Relaxed structures from a DFT study of F on O's site in amorphous InGaZnO4

They can include metastable forms and reference structures, such as a clean host or a free molecule. Learned potentials proposed many of the starting structures, and made any amorphous part.

A periodic cell (FGa24In24O95Zn24, charge +1), relaxed in r2SCAN:
168
Lattice="12.9318 0 0 0 12.9318 0 0 0 12.9318" pbc="T T T"
O 10.59 7.841 0.002
O 11.165 1.624 0.141
In 7.807 3.527 0.128
Zn 2.723 9.67 0.219
O 0.155 6.202 0.319
O 4.454 8.714 0.267
Zn 11.132 6.059 0.361
In 6.399 7.165 0.397
O 7.976 1.412 0.463
O 1.791 11.64 0.469
O 2.432 1.411 0.615
O 7.794 5.578 0.71
O 5.056 0.964 0.829
Ga 1.564 3.019 0.847
Ga 3.302 5.439 0.818
O 1.038 9.114 0.902
Ga 0.178 10.775 1.01
In 5.626 10.22 1.13
O 4.974 5.835 1.375
In 11.077 3.281 1.522
Ga 0.598 7.489 1.551
Ga 8.697 11.552 1.565
Zn 10.463 8.604 1.746
Zn 2.701 12.781 1.777
O 6.816 8.662 1.9
O 6.865 11.827 1.896
O 0.131 2.835 2.018
O 8.974 3.363 1.995
O 2.506 4.167 2.046
O 10.878 5.347 2.213
O 4.089 11.313 2.304
O 1.996 6.596 2.379
O 9.577 10.169 2.394
In 8.767 5.45 2.531
O 9.657 12.856 2.474
In 8.438 1.505 2.746
O 12.598 11.052 2.735
O 12.239 8.069 2.782
In 5.315 0.156 2.905
Zn 5.359 5.413 3.149
O 9.395 7.437 3.1
O 6.463 1.871 3.169
O 3.156 0.821 3.371
Ga 1.486 4.924 3.418
In 8.044 9 3.541
Zn 10.897 11.677 3.47
O 2.377 9.106 3.679
Ga 0.035 2.345 3.829
O 11.154 2.687 3.826
Ga 2.914 7.395 3.787
Zn 0.381 9.588 3.79
Zn 3.315 2.678 3.948
O 7.155 5.036 3.916
In 11.207 6.573 3.949
Ga 3.649 10.457 3.91
O 4.669 7.006 4.073
O 1.527 3.291 4.39
O 4.612 4.013 4.404
O 12.839 5.353 4.358
O 5.259 9.748 4.387
O 0.311 0.699 4.572
In 6.497 3.128 4.8
Ga 2.061 0.261 4.95
O 9.574 5.176 4.902
O 2.326 5.935 4.895
O 8.548 2.27 5.013
O 8.214 10.392 5.007
O 2.65 11.47 5.047
O 5.492 12.588 4.96
Ga 10.086 3.334 5.139
O 7.282 7.635 5.23
Ga 5.455 8.211 5.389
O 10.725 11.981 5.351
Ga 7.846 5.875 5.493
Zn 6.475 11.041 5.592
Zn 4.098 5.587 5.75
O 0.283 9.573 5.688
O 3.117 1.51 5.866
Ga 0.821 5.452 6.005
O 11.35 7.137 5.973
Zn 12.173 12.851 6.212
F 6.334 4.92 6.421
Ga 9.418 11.126 6.383
Zn 1.633 10.705 6.558
In 4.856 0.605 6.664
Zn 8.111 1.252 6.656
O 6.28 2.242 6.715
O 4.499 7.293 6.678
Ga 12.67 8.208 6.72
O 7.82 12.241 6.804
O 10.563 3.558 6.88
O 0.61 3.879 6.917
O 6.03 9.492 6.936
O 1.063 12.591 6.927
In 10.45 5.666 7.149
O 9.653 9.381 7.125
In 7.875 8.457 7.243
In 2.31 2.757 7.288
O 3.485 4.545 7.299
O 8.463 6.218 7.259
O 0.866 6.762 7.269
O 2.556 9.922 8.003
O 11.807 1.038 8.076
In 5.267 3.677 8.09
In 4.303 8.811 8.11
O 10.239 11.645 8.104
In 12.137 3.21 8.344
O 4.106 1.921 8.357
O 5.205 12.419 8.376
O 12.393 8.691 8.462
O 8.582 1.181 8.64
Zn 10.761 9.817 8.72
O 11.536 5.276 8.832
Zn 2.852 5.781 8.774
In 7.228 12.299 8.848
In 0.748 0.127 8.94
Ga 10.281 0.343 8.919
O 1.278 2.279 9.066
Zn 12.819 6.665 9.117
O 7.334 7.788 9.123
Zn 7.827 5.924 9.25
O 3.086 7.539 9.365
O 6.717 4.238 9.495
In 1.288 9.401 9.592
Ga 4.478 0.693 9.748
O 0.157 11.198 9.699
O 4.025 4.419 9.861
Zn 7.575 2.321 9.983
O 5.133 9.325 10.033
O 7.75 10.696 9.959
O 1.302 5.316 10.126
O 11.287 2.922 10.24
O 3.066 12.375 10.151
Ga 6.933 9.089 10.369
O 6.343 0.782 10.459
O 9.294 5.895 10.511
O 10.239 9.306 10.558
In 2.274 3.446 10.669
O 10.278 12.766 10.72
O 0.247 7.82 10.816
Zn 4.155 10.861 10.807
Ga 10.126 4.284 10.89
Ga 5.465 4.689 10.979
O 0.221 0.618 11.094
O 3.625 1.737 11.147
Zn 9.301 10.889 11.147
O 8.731 3.085 11.249
In 3.983 7.84 11.241
O 2.65 9.628 11.211
Zn 12.013 11.887 11.165
Zn 9.258 7.65 11.41
O 5.578 6.429 11.462
Ga 12.2 2.174 11.668
Ga 1.073 6.375 11.654
Zn 11.787 8.896 11.723
In 2.128 0.192 11.866
O 7.551 8.448 11.972
O 0.718 3.216 12.126
O 5.871 3.379 12.212
O 5.375 11.327 12.26
Zn 9.593 0.764 12.406
O 2.707 6.617 12.447
In 6.59 0.03 12.586
O 3.238 3.871 12.648
O 10.795 4.36 12.593
O 11.876 10.666 12.618
O 8.621 11.843 12.68
Ga 4.35 2.344 12.793

A periodic cell (FGa24In24O95Zn24, charge +1), relaxed in HSE06:
168
Lattice="12.9318 0 0 0 12.9318 0 0 0 12.9318" pbc="T T T"
O 11.145 1.641 0.118
In 7.779 3.509 0.15
Zn 2.733 9.641 0.203
O 0.162 6.262 0.301
O 4.479 8.709 0.253
Zn 11.158 6.059 0.382
In 6.395 7.153 0.398
O 1.807 11.666 0.448
O 7.95 1.403 0.482
O 2.439 1.434 0.58
O 7.768 5.551 0.735
O 5.029 0.941 0.835
Ga 1.531 3.01 0.846
Ga 3.316 5.424 0.777
O 1.075 9.143 0.96
Ga 0.211 10.799 1.011
In 5.631 10.202 1.156
O 4.961 5.84 1.38
In 11.063 3.273 1.521
Ga 0.604 7.513 1.561
Ga 8.684 11.555 1.569
Zn 10.456 8.602 1.739
Zn 2.781 12.804 1.726
O 6.817 8.648 1.907
O 6.861 11.813 1.918
O 0.098 2.766 1.991
O 8.971 3.352 1.997
O 2.426 4.22 1.978
O 10.873 5.338 2.224
O 4.103 11.305 2.326
O 1.965 6.627 2.428
O 9.56 10.166 2.381
In 8.77 5.442 2.53
O 9.641 12.861 2.47
In 8.437 1.505 2.749
O 12.598 11.062 2.724
O 12.224 8.075 2.773
In 5.335 0.135 2.928
O 9.389 7.427 3.094
O 6.475 1.843 3.192
Zn 5.359 5.427 3.154
O 3.178 0.827 3.362
Ga 1.477 4.953 3.411
Zn 10.886 11.67 3.448
In 8.051 8.989 3.538
O 2.381 9.112 3.728
Ga 0.029 2.335 3.809
O 11.155 2.692 3.83
Ga 2.907 7.401 3.818
Zn 0.381 9.601 3.787
O 7.161 5.031 3.914
In 11.208 6.581 3.941
Ga 3.647 10.462 3.933
Zn 3.312 2.678 3.986
O 4.66 7.007 4.085
O 1.516 3.299 4.332
O 4.625 4.005 4.395
O 12.838 5.375 4.367
O 5.246 9.744 4.41
O 0.328 0.702 4.564
In 6.504 3.131 4.79
Ga 2.077 0.269 4.908
O 9.572 5.182 4.89
O 2.332 5.919 4.905
O 8.549 2.281 5.02
O 8.209 10.38 4.994
O 5.486 12.58 4.975
Ga 10.085 3.344 5.134
O 2.658 11.49 5.067
O 7.281 7.63 5.233
O 10.708 11.968 5.331
Ga 5.457 8.206 5.396
Ga 7.851 5.874 5.487
Zn 6.475 11.025 5.599
O 0.27 9.601 5.685
Zn 4.101 5.584 5.759
O 3.096 1.511 5.874
O 11.325 7.177 5.949
Ga 0.826 5.45 6.006
Zn 12.174 12.812 6.171
F 6.354 4.911 6.421
Ga 9.412 11.119 6.374
Zn 1.629 10.719 6.573
In 4.843 0.611 6.657
Zn 8.091 1.243 6.652
O 6.265 2.24 6.693
O 4.5 7.294 6.679
Ga 12.656 8.231 6.704
O 7.829 12.229 6.809
O 10.577 3.593 6.863
O 0.635 3.875 6.916
O 6.031 9.471 6.949
O 1.016 12.584 6.955
In 10.46 5.694 7.119
O 9.617 9.391 7.138
O 8.475 6.215 7.249
O 0.846 6.788 7.231
In 7.864 8.44 7.243
In 2.318 2.752 7.313
O 3.51 4.52 7.303
O 2.552 9.892 8.002
O 11.763 1.086 8.098
In 5.274 3.652 8.091
In 4.3 8.797 8.113
O 10.273 11.652 8.079
In 12.125 3.252 8.334
O 4.11 1.908 8.354
O 12.406 8.73 8.445
O 5.218 12.438 8.355
O 8.557 1.16 8.649
Zn 10.745 9.811 8.715
O 11.572 5.318 8.768
Zn 2.895 5.753 8.799
In 7.215 12.287 8.841
In 0.647 0.175 8.925
Ga 10.257 0.334 8.914
O 1.271 2.286 9.069
Zn 12.849 6.697 9.091
O 7.362 7.777 9.124
Zn 7.837 5.905 9.241
O 3.142 7.508 9.364
O 6.708 4.214 9.495
In 1.289 9.449 9.597
O 0.196 11.244 9.734
Ga 4.484 0.681 9.753
O 4.03 4.385 9.859
Zn 7.566 2.305 10.006
O 5.149 9.302 10.029
O 7.737 10.695 9.953
O 1.323 5.326 10.136
O 11.296 2.98 10.242
O 3.151 12.344 10.218
Ga 6.944 9.074 10.363
O 6.333 0.761 10.476
O 9.303 5.873 10.506
O 10.232 9.316 10.56
In 2.268 3.45 10.678
O 10.271 12.759 10.713
O 0.263 7.848 10.794
Ga 10.1 4.271 10.935
Zn 4.199 10.826 10.855
Ga 5.453 4.658 10.988
O 0.216 0.648 11.095
O 3.604 1.743 11.128
Zn 9.282 10.899 11.143
In 4.005 7.823 11.235
O 2.667 9.597 11.202
Zn 12.013 11.909 11.184
O 8.718 3.067 11.284
Zn 9.261 7.639 11.405
O 5.567 6.392 11.481
Ga 1.087 6.41 11.64
Ga 12.192 2.203 11.662
Zn 11.778 8.899 11.72
In 2.119 0.196 11.836
O 7.544 8.412 11.962
O 0.716 3.233 12.125
O 5.868 3.347 12.214
O 5.423 11.294 12.298
Zn 9.578 0.763 12.413
O 2.71 6.635 12.45
In 6.576 0.024 12.605
O 3.27 3.876 12.619
O 10.799 4.364 12.616
O 11.918 10.665 12.618
O 8.616 11.852 12.689
Ga 4.325 2.32 12.782
O 10.587 7.833 12.927

A periodic cell (FGa24In24O95Zn24, charge -1), relaxed in r2SCAN:
168
Lattice="12.9318 0 0 0 12.9318 0 0 0 12.9318" pbc="T T T"
O 10.566 7.84 0.011
O 11.145 1.626 0.139
In 7.784 3.538 0.103
Zn 2.742 9.708 0.222
O 4.458 8.72 0.267
Zn 11.143 6.064 0.36
O 0.158 6.243 0.373
In 6.383 7.144 0.394
O 7.95 1.42 0.452
O 1.792 11.672 0.472
O 2.455 1.443 0.613
O 7.829 5.59 0.672
O 5.047 0.967 0.816
Ga 3.324 5.456 0.805
Ga 1.554 3.031 0.876
O 1.068 9.146 0.93
Ga 0.193 10.794 1.038
In 5.643 10.217 1.12
O 5.001 5.796 1.379
In 11.107 3.278 1.526
Ga 8.707 11.551 1.542
Ga 0.645 7.521 1.597
Zn 10.494 8.589 1.774
Zn 2.755 12.805 1.755
O 6.852 8.666 1.872
O 6.873 11.819 1.891
O 0.137 2.768 2.038
O 8.999 3.365 1.954
O 2.468 4.23 2.009
O 10.921 5.341 2.206
O 4.097 11.313 2.297
O 2.051 6.659 2.409
O 9.591 10.17 2.378
O 9.676 12.848 2.449
In 8.796 5.454 2.506
In 8.472 1.511 2.738
O 12.26 8.078 2.804
O 12.613 11.055 2.766
In 5.345 0.153 2.904
O 6.487 1.866 3.148
O 9.434 7.426 3.099
Zn 5.365 5.454 3.205
O 3.177 0.841 3.362
Ga 1.574 5.005 3.462
In 8.066 8.978 3.533
Zn 10.887 11.667 3.475
O 2.407 9.124 3.725
Ga 2.993 7.418 3.84
Zn 0.419 9.594 3.821
Ga 0.071 2.422 3.897
O 11.199 2.754 3.859
O 7.192 5.075 3.877
O 4.776 7.149 3.926
Ga 3.677 10.484 3.931
Zn 3.385 2.68 4.013
In 11.282 6.524 3.965
O 1.608 3.334 4.369
O 4.679 4.017 4.436
O 5.286 9.777 4.404
O 0.037 5.415 4.457
O 0.316 0.741 4.595
In 6.566 3.111 4.801
Ga 2.065 0.276 4.899
O 8.629 2.162 4.924
O 9.666 5.17 4.852
O 2.495 5.938 4.897
O 5.423 12.525 4.94
O 8.238 10.386 4.986
O 2.6 11.478 5.026
Ga 10.079 3.314 5.169
O 7.313 7.617 5.226
Ga 5.482 8.189 5.351
O 10.734 11.979 5.36
Ga 7.984 5.875 5.461
Zn 6.492 11.031 5.584
O 0.283 9.542 5.715
O 3.081 1.505 5.868
O 11.219 7.219 5.948
Zn 4.109 5.422 6.032
Ga 1.036 5.248 6.149
Zn 12.175 12.876 6.223
F 7.43 4.324 6.377
Ga 9.428 11.115 6.393
In 4.827 0.603 6.647
Zn 8.119 1.205 6.615
O 6.325 2.054 6.626
O 4.46 7.295 6.616
Zn 1.61 10.71 6.563
O 0.357 3.551 6.713
Ga 12.62 8.157 6.702
O 7.824 12.188 6.81
O 10.411 3.555 6.942
O 6.035 9.462 6.932
O 1.04 12.577 6.973
In 10.49 5.674 7.142
O 9.656 9.396 7.146
O 2.627 4.739 7.243
In 7.889 8.453 7.249
In 2.219 2.683 7.337
O 8.54 6.353 7.268
O 0.681 6.665 7.276
In 5.31 3.851 7.863
O 2.56 9.937 8.002
O 11.779 1.003 8.09
In 4.295 8.795 8.08
O 10.244 11.636 8.12
O 4.11 2.002 8.317
In 12.05 3.164 8.327
O 5.161 12.43 8.38
O 12.387 8.675 8.46
O 8.567 1.165 8.639
Zn 10.777 9.819 8.732
Zn 2.687 5.831 8.835
In 7.188 12.325 8.841
Ga 10.251 0.33 8.931
O 11.48 5.24 8.881
In 0.727 0.099 8.979
O 1.236 2.261 9.139
O 7.3 7.782 9.13
Zn 7.825 5.913 9.217
Zn 12.742 6.662 9.159
O 3.019 7.591 9.373
O 6.711 4.23 9.507
In 1.287 9.383 9.587
Ga 4.453 0.767 9.706
O 0.128 11.167 9.737
O 3.939 4.483 9.795
Zn 7.537 2.38 9.937
O 5.106 9.336 10.012
O 7.712 10.709 9.95
O 3.034 12.419 10.129
O 11.267 2.885 10.245
O 1.204 5.34 10.204
O 6.323 0.802 10.446
Ga 6.907 9.092 10.357
O 9.258 5.883 10.538
O 10.214 9.313 10.57
In 2.257 3.48 10.671
O 10.26 12.762 10.733
O 0.214 7.853 10.849
Zn 4.136 10.897 10.762
Ga 10.126 4.279 10.882
Ga 5.414 4.687 10.897
O 0.198 0.596 11.13
O 3.618 1.762 11.139
Zn 9.265 10.899 11.132
In 3.971 7.861 11.238
O 2.644 9.66 11.217
Zn 11.988 11.88 11.202
O 8.753 3.034 11.253
Zn 9.225 7.639 11.427
O 5.529 6.419 11.459
Ga 12.197 2.175 11.676
Ga 1.045 6.419 11.703
Zn 11.754 8.919 11.749
In 2.128 0.229 11.864
O 7.518 8.451 11.965
O 0.72 3.2 12.147
O 5.854 3.397 12.172
O 5.346 11.333 12.249
Zn 9.549 0.843 12.346
O 2.696 6.653 12.461
In 6.572 0.036 12.558
O 3.247 3.899 12.628
O 10.85 4.366 12.568
O 11.867 10.672 12.668
O 8.586 11.848 12.663
Ga 4.349 2.367 12.785

A periodic cell (FGa24In24O95Zn24, charge -1), relaxed in HSE06:
168
Lattice="12.9318 0 0 0 12.9318 0 0 0 12.9318" pbc="T T T"
O 10.567 7.833 0.005
O 11.127 1.643 0.117
In 7.746 3.513 0.133
Zn 2.757 9.675 0.212
O 4.49 8.71 0.254
Zn 11.171 6.066 0.381
O 0.166 6.303 0.353
In 6.377 7.132 0.395
O 1.816 11.696 0.448
O 7.92 1.408 0.474
O 2.446 1.464 0.575
O 7.801 5.559 0.693
O 5.003 0.937 0.818
Ga 3.326 5.448 0.779
Ga 1.525 3.033 0.864
O 1.108 9.173 0.989
Ga 0.234 10.82 1.039
In 5.652 10.196 1.151
O 4.986 5.802 1.382
In 11.091 3.271 1.526
Ga 0.654 7.542 1.608
Ga 8.697 11.556 1.55
Zn 2.858 12.83 1.686
Zn 10.489 8.587 1.77
O 6.854 8.649 1.883
O 6.872 11.803 1.918
O 0.108 2.729 2.011
O 8.994 3.353 1.958
O 2.396 4.274 1.959
O 10.914 5.333 2.216
O 4.117 11.299 2.319
O 2.029 6.679 2.448
O 9.577 10.168 2.369
O 9.665 12.854 2.445
In 8.799 5.448 2.502
In 8.479 1.511 2.757
O 12.25 8.079 2.798
O 12.617 11.063 2.755
In 5.37 0.125 2.938
O 9.43 7.418 3.093
O 6.502 1.832 3.168
Zn 5.366 5.46 3.206
O 3.21 0.843 3.344
Ga 1.561 5.017 3.461
In 8.074 8.965 3.533
Zn 10.884 11.66 3.452
O 2.412 9.121 3.773
Zn 0.424 9.605 3.818
Ga 0.066 2.404 3.867
O 11.2 2.751 3.858
O 7.201 5.07 3.869
O 4.767 7.143 3.942
Ga 2.987 7.413 3.87
Zn 3.381 2.68 4.026
In 11.287 6.529 3.959
Ga 3.672 10.483 3.952
O 1.595 3.326 4.316
O 4.694 4 4.406
O 5.272 9.773 4.431
O 0.034 5.423 4.463
O 0.334 0.734 4.572
Ga 2.087 0.286 4.843
In 6.566 3.112 4.792
O 9.669 5.179 4.841
O 8.637 2.165 4.921
O 2.495 5.915 4.9
O 8.231 10.369 4.979
O 2.602 11.495 5.036
O 5.417 12.515 4.965
Ga 10.08 3.325 5.16
O 7.308 7.608 5.228
O 10.716 11.967 5.339
Ga 5.481 8.184 5.357
Ga 7.985 5.869 5.45
Zn 6.491 11.014 5.599
O 0.27 9.573 5.711
O 3.059 1.502 5.87
O 11.227 7.238 5.929
Zn 4.106 5.428 6.054
Ga 1.033 5.257 6.156
Zn 12.175 12.841 6.176
F 7.447 4.315 6.358
Ga 9.424 11.103 6.384
In 4.814 0.621 6.643
Zn 8.098 1.189 6.603
O 6.321 2.046 6.594
O 4.442 7.316 6.614
Zn 1.606 10.73 6.575
O 0.366 3.554 6.715
Ga 12.626 8.181 6.691
O 7.836 12.172 6.819
O 10.415 3.586 6.923
O 6.041 9.44 6.951
O 0.985 12.57 7.001
In 10.492 5.699 7.111
O 0.7 6.703 7.243
In 7.88 8.431 7.249
O 9.624 9.397 7.157
In 2.219 2.689 7.344
O 2.609 4.738 7.251
O 8.542 6.346 7.255
In 5.31 3.851 7.859
O 2.556 9.921 8.001
O 11.727 1.05 8.11
In 4.287 8.794 8.084
O 10.281 11.637 8.096
O 4.108 1.993 8.311
In 12.029 3.205 8.312
O 12.404 8.71 8.446
O 5.174 12.451 8.355
O 8.537 1.139 8.651
Zn 10.762 9.806 8.728
O 11.527 5.285 8.801
Zn 2.717 5.818 8.848
In 7.171 12.312 8.836
Ga 10.223 0.315 8.925
In 0.614 0.152 8.96
O 1.23 2.265 9.132
Zn 12.781 6.692 9.129
O 7.346 7.774 9.139
Zn 7.833 5.893 9.218
O 3.065 7.575 9.374
O 6.703 4.21 9.518
In 1.295 9.428 9.596
Ga 4.454 0.76 9.708
O 3.934 4.464 9.807
O 0.173 11.213 9.772
O 7.701 10.711 9.95
Zn 7.519 2.361 9.962
O 5.127 9.313 10.009
O 11.268 2.949 10.246
O 1.219 5.36 10.212
O 3.132 12.388 10.204
Ga 6.922 9.079 10.355
O 6.306 0.781 10.465
O 9.277 5.861 10.529
O 10.212 9.325 10.575
In 2.244 3.487 10.672
O 10.256 12.754 10.727
O 0.233 7.886 10.831
Zn 4.186 10.863 10.818
Ga 10.089 4.26 10.939
Ga 5.402 4.66 10.907
O 0.188 0.629 11.126
O 3.59 1.779 11.117
Zn 9.25 10.911 11.13
In 3.994 7.843 11.231
O 2.667 9.63 11.215
Zn 11.991 11.899 11.22
O 8.728 3.017 11.293
Zn 9.232 7.63 11.422
O 5.525 6.389 11.473
Ga 12.184 2.205 11.669
Ga 1.061 6.458 11.689
Zn 11.75 8.925 11.749
In 2.114 0.232 11.832
O 7.516 8.418 11.96
O 0.709 3.222 12.138
O 5.839 3.37 12.183
O 5.405 11.294 12.291
Zn 9.534 0.832 12.364
O 2.702 6.671 12.464
In 6.555 0.032 12.58
O 3.257 3.903 12.613
O 10.845 4.368 12.598
O 11.913 10.673 12.67
O 8.587 11.859 12.676
Ga 4.314 2.346 12.772
